Relaxed structures: Pnma Cr3C(010) on P4/mmm TaRu(110)

2 cells of Cr3C(010) on 3 of TaRu(110), with [001] along [1-10]; the film is strained by −2.3% and −3.8% in the plane and +3.5% along its normal. The learned potential PET-MAD placed the film on the substrate, for up to three pairs of terminations. DFT then relaxed up to 6 Å on each side of the interface, with the rest of the substrate held and the rest of the film rigid, and the same atoms of each slab alone.

The interface (16 C, 48 Cr, 18 Ru and 18 Ta atoms), relaxed in r2SCAN+rVV10:
100
Lattice="0 4.3018 0 -10.1344 0 0 0 0 38.4" pbc="T T F"
Ta -10.127 2.152 6.782
Ta -6.749 2.152 6.782
Ta -3.371 2.152 6.782
Ru -8.435 4.301 6.98
Ru -5.057 4.301 6.98
Ru -1.679 4.301 6.98
Ta -6.756 0 8.946
Ta -3.378 0 8.946
Ta 0 0 8.946
Ru -8.452 2.15 9.064
Ru -5.074 2.15 9.064
Ru -1.696 2.15 9.064
Ru -8.446 0.001 11.177
Ru -5.068 0.001 11.177
Ru -1.689 0.001 11.177
Ta -6.756 2.15 11.169
Ta -3.378 2.15 11.169
Ta 0 2.15 11.169
Ta -6.714 0 13.33
Ru -8.212 2.15 13.313
Ru -1.945 2.155 13.338
Ta -3.424 0.002 13.362
Ta -0.01 0.002 13.363
Ru -5.065 2.143 13.351
Ta -0.013 2.152 15.242
Ru -8.248 4.301 15.419
Ru -1.898 0.011 15.466
Ru -5.068 4.269 15.524
Ta -6.731 2.155 15.575
Ta -3.408 2.161 15.665
Ru -8.585 2.156 17.447
Ta -0.008 0.053 17.519
Ru -1.535 2.171 17.525
Ru -5.168 2.096 17.625
Ta -6.805 0.047 17.873
Ta -3.36 0.041 17.925
Cr -2.824 2.101 19.547
Cr -7.487 2.349 19.5
Cr -9.974 2.818 19.605
Cr -5.164 3.237 19.741
Cr -8.421 0.236 20.141
Cr -0.905 0.832 20.125
Cr -5.652 0.981 20.249
Cr -3.304 0.036 20.533
C -7.302 1.232 21.492
C -9.899 4.086 21.452
Cr -9.104 2.24 21.595
Cr -6.627 3.144 21.634
Cr -1.501 3.059 21.562
C -2.281 1.286 21.677
Cr -4.059 2.235 21.729
C -4.848 4.067 21.781
Cr -8.392 0.131 22.803
Cr -0.723 0.905 22.845
Cr -5.887 0.96 22.93
Cr -3.274 0.113 22.988
Cr -7.681 2.272 23.72
Cr -2.563 2.26 23.729
Cr -5.134 3.092 23.73
Cr -0.072 3.094 23.734
Cr -6.919 0.094 25.01
Cr -1.852 0.094 25.01
Cr -9.425 0.982 25.012
Cr -4.358 0.982 25.012
C -6.131 1.92 25.015
C -1.064 1.92 25.015
C -8.688 3.395 25.012
C -3.62 3.395 25.012
Cr -7.648 2.25 26.319
Cr -2.581 2.25 26.319
Cr -5.141 3.1 26.324
Cr -0.074 3.1 26.324
Cr -8.365 0.059 27.097
Cr -3.298 0.059 27.097
Cr -5.863 0.906 27.098
Cr -0.796 0.906 27.098
C -7.372 1.24 28.41
C -2.304 1.24 28.41
Cr -9.137 2.204 28.41
Cr -4.07 2.204 28.41
Cr -6.597 3.069 28.424
Cr -1.53 3.069 28.424
C -9.901 4.041 28.398
C -4.834 4.041 28.398
Cr -8.375 0.062 29.681
Cr -3.308 0.062 29.681
Cr -5.841 0.906 29.684
Cr -0.774 0.906 29.684
Cr -7.697 2.196 30.559
Cr -2.63 2.196 30.559
Cr -5.16 3.074 30.557
Cr -0.092 3.074 30.557
C -6.113 1.759 31.598
C -1.046 1.759 31.598
C -8.646 3.511 31.601
C -3.578 3.511 31.601
Cr -9.379 0.983 31.672
Cr -4.311 0.983 31.672
Cr -6.843 4.286 31.669
Cr -1.776 4.286 31.669

The slab of P4/mmm TaRu(110) alone (18 Ru and 18 Ta atoms), relaxed in r2SCAN+rVV10:
36
Lattice="0 4.3018 0 -10.1344 0 0 0 0 24" pbc="T T F"
Ta -10.127 2.152 6.507
Ta -6.749 2.152 6.507
Ta -3.371 2.152 6.507
Ru -8.435 4.301 6.704
Ru -5.057 4.301 6.704
Ru -1.679 4.301 6.704
Ta -6.756 0 8.67
Ta -3.378 0 8.67
Ta 0 0 8.67
Ru -8.452 2.15 8.788
Ru -5.074 2.15 8.788
Ru -1.696 2.15 8.788
Ru -8.446 0.001 10.901
Ru -5.068 0.001 10.901
Ru -1.689 0.001 10.901
Ta -6.756 2.15 10.894
Ta -3.378 2.15 10.894
Ta 0 2.15 10.894
Ta -6.715 0 13.014
Ta -3.42 0 13.014
Ru -8.224 2.151 13.053
Ru -5.067 2.151 13.071
Ru -1.91 2.151 13.053
Ta 0.001 0 13.213
Ta -10.133 2.151 15.085
Ru -8.134 0 15.186
Ru -1.998 0 15.186
Ru -5.066 0 15.25
Ta -6.705 2.151 15.302
Ta -3.426 2.151 15.302
Ta 0.001 0 17.003
Ru -8.356 2.151 17.224
Ru -1.772 2.151 17.223
Ru -5.065 2.15 17.303
Ta -6.757 0 17.541
Ta -3.375 0.001 17.541

The strained slab of Pnma Cr3C(010) alone (16 C and 48 Cr atoms), relaxed in r2SCAN+rVV10:
64
Lattice="0 4.3018 0 -10.1344 0 0 0 0 25.6" pbc="T T F"
Cr -7.879 2.088 6.745
Cr -2.812 2.088 6.745
Cr -5.344 3.342 6.744
Cr -0.277 3.342 6.744
Cr -5.798 1.141 7.45
Cr -0.73 1.141 7.45
Cr -8.331 4.288 7.449
Cr -3.264 4.288 7.449
Cr -9.122 2.265 8.716
Cr -4.055 2.265 8.716
Cr -6.588 3.167 8.715
Cr -1.521 3.167 8.715
C -7.361 1.305 8.751
C -2.293 1.305 8.751
C -9.894 4.124 8.751
C -4.826 4.124 8.751
Cr -8.376 0.161 10.03
Cr -3.309 0.161 10.03
Cr -5.842 0.968 10.03
Cr -0.775 0.968 10.03
Cr -7.657 2.308 10.832
Cr -2.589 2.308 10.832
Cr -5.133 3.128 10.834
Cr -0.066 3.128 10.834
Cr -6.922 0.133 12.119
Cr -1.855 0.133 12.119
Cr -9.428 1.022 12.121
Cr -4.361 1.022 12.121
C -6.134 1.959 12.124
C -1.067 1.959 12.124
C -8.691 3.434 12.121
C -3.623 3.434 12.121
Cr -7.651 2.289 13.428
Cr -2.584 2.289 13.428
Cr -5.145 3.139 13.433
Cr -0.077 3.139 13.433
Cr -8.368 0.098 14.206
Cr -3.301 0.098 14.206
Cr -5.867 0.945 14.207
Cr -0.799 0.945 14.207
C -7.375 1.279 15.519
C -2.308 1.279 15.519
Cr -9.14 2.243 15.519
Cr -4.073 2.243 15.519
Cr -6.601 3.109 15.533
Cr -1.533 3.109 15.533
C -9.904 4.08 15.508
C -4.837 4.08 15.508
Cr -8.378 0.101 16.79
Cr -3.311 0.101 16.79
Cr -5.845 0.945 16.793
Cr -0.777 0.945 16.793
Cr -7.701 2.236 17.668
Cr -2.633 2.236 17.668
Cr -5.163 3.113 17.666
Cr -0.096 3.113 17.666
C -6.117 1.798 18.707
C -1.049 1.798 18.707
C -8.649 3.55 18.71
C -3.581 3.55 18.71
Cr -6.846 0.024 18.778
Cr -1.779 0.024 18.778
Cr -9.382 1.022 18.781
Cr -4.314 1.022 18.781

The interface (16 C, 48 Cr, 18 Ru and 18 Ta atoms), relaxed in r2SCAN+rVV10:
100
Lattice="0 4.3018 0 -10.1344 0 0 0 0 38.4" pbc="T T F"
Ta -10.127 2.152 6.59
Ta -6.749 2.152 6.59
Ta -3.371 2.152 6.59
Ru -8.435 4.301 6.787
Ru -5.057 4.301 6.787
Ru -1.679 4.301 6.787
Ta -6.756 0 8.753
Ta -3.378 0 8.753
Ta 0 0 8.753
Ru -8.452 2.15 8.871
Ru -5.074 2.15 8.871
Ru -1.696 2.15 8.871
Ru -8.446 0.001 10.984
Ru -5.068 0.001 10.984
Ru -1.689 0.001 10.984
Ta -6.756 2.15 10.977
Ta -3.378 2.15 10.977
Ta 0 2.15 10.977
Ta -10.112 0.01 13.126
Ru -1.52 2.151 13.106
Ta -3.4 4.291 13.065
Ru -5.289 2.126 13.151
Ru -8.439 2.171 13.15
Ta -6.786 4.297 13.246
Ta -3.36 2.12 15.122
Ru -1.671 0.001 15.239
Ru -8.531 0.07 15.308
Ta -0.037 2.179 15.312
Ru -5.039 4.225 15.28
Ta -6.781 2.139 15.512
Ru -4.794 2.032 17.244
Ru -1.723 2.133 17.259
Ru -8.714 2.268 17.352
Ta -3.387 4.159 17.741
Ta -6.732 4.279 17.737
Ta -0.064 0.101 17.785
Cr -2.911 1.786 19.409
Cr -0.484 2.48 19.427
Cr -5.384 2.647 19.439
Cr -7.97 1.613 19.452
Cr -1.068 0.349 20.497
Cr -8.675 3.848 20.462
Cr -3.652 3.893 20.539
Cr -6.161 0.414 20.555
C -4.427 1.394 20.733
C -6.948 2.862 20.724
C -9.477 1.367 20.757
C -1.92 2.894 20.78
Cr -7.957 1.714 21.999
Cr -2.902 1.714 21.991
Cr -0.361 2.521 21.988
Cr -5.421 2.56 22.006
Cr -9.764 0.35 22.659
Cr -4.711 0.396 22.698
Cr -7.241 3.877 22.668
Cr -2.17 3.895 22.679
C -8.269 0.696 24.016
C -3.2 0.71 24.023
Cr -6.487 1.692 24.018
Cr -1.409 1.685 24.004
Cr -9.011 2.559 24.017
Cr -3.933 2.58 24.022
C -5.728 3.546 24.01
C -0.659 3.545 24.01
Cr -9.79 0.408 25.314
Cr -4.722 0.408 25.314
Cr -7.229 3.859 25.308
Cr -2.162 3.859 25.308
Cr -7.946 1.668 26.086
Cr -2.879 1.668 26.086
Cr -5.444 2.515 26.087
Cr -0.377 2.515 26.087
Cr -6.181 0.39 27.388
Cr -1.114 0.39 27.388
C -9.475 1.36 27.393
C -4.408 1.36 27.393
C -6.944 2.833 27.408
C -1.877 2.833 27.408
Cr -8.722 3.794 27.372
Cr -3.655 3.794 27.372
Cr -7.956 1.639 28.698
Cr -2.888 1.639 28.698
Cr -5.418 2.54 28.703
Cr -0.351 2.54 28.703
Cr -9.8 0.392 29.474
Cr -4.733 0.392 29.474
Cr -7.272 3.788 29.469
Cr -2.205 3.788 29.469
C -8.248 0.697 30.746
C -3.18 0.697 30.746
C -5.706 3.458 30.719
C -0.639 3.458 30.719
Cr -6.492 1.642 30.857
Cr -1.425 1.642 30.857
Cr -9.013 2.533 30.862
Cr -3.946 2.533 30.862
Cr -9.884 0.489 31.852
Cr -4.817 0.489 31.852
Cr -7.313 3.678 31.859
Cr -2.246 3.678 31.859

The strained slab of Pnma Cr3C(010) alone (16 C and 48 Cr atoms), relaxed in r2SCAN+rVV10:
64
Lattice="0 4.3018 0 -10.1344 0 0 0 0 25.6" pbc="T T F"
Cr -8.023 1.624 6.628
Cr -2.958 1.624 6.629
Cr -5.638 2.634 6.614
Cr -0.572 2.634 6.614
Cr -6.364 0.416 7.64
Cr -1.296 0.416 7.64
C -9.666 1.352 7.74
C -4.599 1.351 7.741
Cr -8.944 3.786 7.663
Cr -3.876 3.787 7.662
C -7.165 2.921 7.838
C -2.098 2.921 7.838
Cr -8.145 1.656 9.047
Cr -3.078 1.657 9.047
Cr -5.607 2.532 9.061
Cr -0.54 2.531 9.061
Cr -9.973 0.389 9.801
Cr -4.906 0.389 9.801
Cr -7.445 3.821 9.801
Cr -2.378 3.821 9.8
C -8.459 0.689 11.123
C -3.391 0.689 11.123
Cr -6.689 1.671 11.113
Cr -1.622 1.671 11.113
Cr -9.211 2.547 11.122
Cr -4.144 2.547 11.122
C -5.916 3.52 11.109
C -0.849 3.52 11.109
Cr -9.987 0.387 12.415
Cr -4.92 0.387 12.415
Cr -7.426 3.839 12.409
Cr -2.359 3.839 12.409
Cr -8.143 1.648 13.187
Cr -3.076 1.648 13.187
Cr -5.642 2.495 13.188
Cr -0.575 2.495 13.188
Cr -6.378 0.369 14.489
Cr -1.311 0.369 14.489
C -9.673 1.339 14.494
C -4.605 1.339 14.494
C -7.142 2.812 14.509
C -2.075 2.812 14.509
Cr -8.919 3.773 14.473
Cr -3.852 3.773 14.473
Cr -8.153 1.619 15.799
Cr -3.086 1.619 15.799
Cr -5.616 2.52 15.804
Cr -0.549 2.52 15.804
Cr -9.998 0.372 16.575
Cr -4.931 0.372 16.575
Cr -7.47 3.768 16.57
Cr -2.403 3.768 16.57
C -8.445 0.677 17.847
C -3.378 0.677 17.847
C -5.904 3.438 17.82
C -0.837 3.438 17.82
Cr -6.69 1.621 17.958
Cr -1.622 1.621 17.958
Cr -9.211 2.513 17.963
Cr -4.144 2.513 17.963
Cr -10.082 0.469 18.953
Cr -5.015 0.469 18.953
Cr -7.511 3.658 18.96
Cr -2.444 3.658 18.96

The interface (16 C, 48 Cr, 18 Ru and 18 Ta atoms), relaxed in r2SCAN+rVV10:
100
Lattice="0 4.3018 0 -10.1344 0 0 0 0 38.4" pbc="T T F"
Ta -10.127 2.152 6.663
Ta -6.749 2.152 6.663
Ta -3.371 2.152 6.663
Ru -8.435 4.301 6.86
Ru -5.057 4.301 6.86
Ru -1.679 4.301 6.86
Ta -6.756 0 8.826
Ta -3.378 0 8.826
Ta 0 0 8.826
Ru -8.452 2.15 8.944
Ru -5.074 2.15 8.944
Ru -1.696 2.15 8.944
Ta -6.756 2.15 11.05
Ta -3.378 2.15 11.05
Ta 0 2.15 11.05
Ru -8.446 0.001 11.057
Ru -5.068 0.001 11.057
Ru -1.689 0.001 11.057
Ta -10.129 0.017 13.14
Ru -5.064 2.134 13.216
Ru -8.266 2.172 13.214
Ru -1.855 2.161 13.194
Ta -3.392 4.293 13.232
Ta -6.73 0.001 13.254
Ta -10.122 2.183 15.237
Ru -5.029 4.25 15.339
Ru -1.657 0.041 15.355
Ru -8.46 0.056 15.373
Ta -6.8 2.139 15.502
Ta -3.309 2.135 15.453
Ru -5.028 2.069 17.249
Ru -1.526 2.24 17.333
Ru -8.623 2.251 17.347
Ta -10.13 0.131 17.927
Ta -6.736 4.221 17.878
Ta -3.408 4.116 17.96
C -8.453 3.509 19.185
Cr -2.496 1.601 19.475
Cr -7.907 1.469 19.635
Cr -5.222 2.292 19.563
Cr -0.014 2.314 19.646
C -6.083 0.646 19.882
C -0.919 0.603 19.918
C -3.535 3.158 19.907
Cr -7.062 3.577 20.731
Cr -9.451 0.032 20.785
Cr -4.489 0.17 20.9
Cr -1.948 3.653 20.917
Cr -3.755 2.235 21.706
Cr -6.364 1.423 21.757
Cr -1.155 1.475 21.752
Cr -8.813 2.214 21.838
Cr -8.065 0.102 23.015
Cr -2.989 0.129 22.989
C -4.789 1.101 23.009
C -2.242 2.581 23.019
Cr -5.539 3.552 22.962
Cr -0.463 3.58 23.012
C -9.836 1.087 23.091
C -7.302 2.591 23.092
Cr -6.28 1.414 24.338
Cr -1.235 1.442 24.335
Cr -3.764 2.253 24.306
Cr -8.819 2.241 24.374
Cr -9.554 0.101 25.104
Cr -4.487 0.101 25.104
Cr -6.988 3.555 25.102
Cr -1.921 3.555 25.102
C -5.998 0.433 26.41
C -0.931 0.433 26.41
Cr -7.773 1.371 26.41
Cr -2.705 1.371 26.41
Cr -5.208 2.254 26.411
Cr -0.141 2.254 26.411
C -8.512 3.261 26.411
C -3.445 3.261 26.411
Cr -9.543 0.094 27.703
Cr -4.476 0.094 27.703
Cr -6.998 3.545 27.695
Cr -1.931 3.545 27.695
Cr -6.284 1.398 28.499
Cr -1.217 1.398 28.499
Cr -8.814 2.249 28.499
Cr -3.747 2.249 28.499
Cr -8.061 0.13 29.802
Cr -2.994 0.13 29.802
C -9.827 1.108 29.786
C -4.76 1.108 29.786
C -7.294 2.537 29.791
C -2.227 2.537 29.791
Cr -5.526 3.514 29.81
Cr -0.459 3.514 29.81
Cr -6.281 1.262 31.108
Cr -1.214 1.262 31.108
Cr -8.815 2.377 31.108
Cr -3.747 2.377 31.108
Cr -9.318 0.32 31.774
Cr -4.251 0.32 31.774
Cr -6.782 3.338 31.768
Cr -1.714 3.338 31.768

The strained slab of Pnma Cr3C(010) alone (16 C and 48 Cr atoms), relaxed in r2SCAN+rVV10:
64
Lattice="0 4.3018 0 -10.1344 0 0 0 0 25.6" pbc="T T F"
C -5.999 0.566 6.842
C -0.932 0.566 6.842
Cr -7.806 1.338 6.776
Cr -2.739 1.338 6.776
Cr -5.273 2.336 6.777
Cr -0.206 2.336 6.777
C -8.534 3.108 6.842
C -3.467 3.108 6.842
Cr -9.5 0.097 7.891
Cr -4.433 0.096 7.892
Cr -6.968 3.578 7.89
Cr -1.9 3.578 7.89
Cr -6.287 1.444 8.778
Cr -1.219 1.444 8.778
Cr -8.819 2.228 8.777
Cr -3.752 2.228 8.777
Cr -8.055 0.114 10.044
Cr -2.988 0.114 10.044
Cr -5.523 3.558 10.04
Cr -0.456 3.558 10.039
C -9.834 1.089 10.095
C -4.766 1.089 10.095
C -7.302 2.584 10.095
C -2.235 2.584 10.095
Cr -6.282 1.431 11.375
Cr -1.214 1.431 11.375
Cr -8.815 2.243 11.379
Cr -3.748 2.243 11.379
Cr -9.541 0.103 12.142
Cr -4.474 0.103 12.142
Cr -6.975 3.558 12.141
Cr -1.908 3.558 12.141
C -5.985 0.435 13.449
C -0.918 0.435 13.449
Cr -7.76 1.373 13.448
Cr -2.693 1.373 13.448
Cr -5.195 2.257 13.45
Cr -0.128 2.257 13.45
C -8.5 3.264 13.449
C -3.432 3.264 13.449
Cr -9.531 0.097 14.741
Cr -4.463 0.097 14.741
Cr -6.986 3.547 14.734
Cr -1.918 3.547 14.734
Cr -6.271 1.4 15.538
Cr -1.204 1.4 15.538
Cr -8.802 2.252 15.538
Cr -3.734 2.252 15.538
Cr -8.048 0.132 16.84
Cr -2.981 0.132 16.84
C -9.814 1.111 16.825
C -4.747 1.111 16.825
C -7.281 2.539 16.829
C -2.214 2.539 16.829
Cr -5.513 3.516 16.848
Cr -0.446 3.516 16.848
Cr -6.268 1.265 18.147
Cr -1.201 1.265 18.147
Cr -8.802 2.379 18.147
Cr -3.735 2.379 18.147
Cr -9.305 0.323 18.812
Cr -4.238 0.323 18.812
Cr -6.769 3.341 18.806
Cr -1.702 3.341 18.806
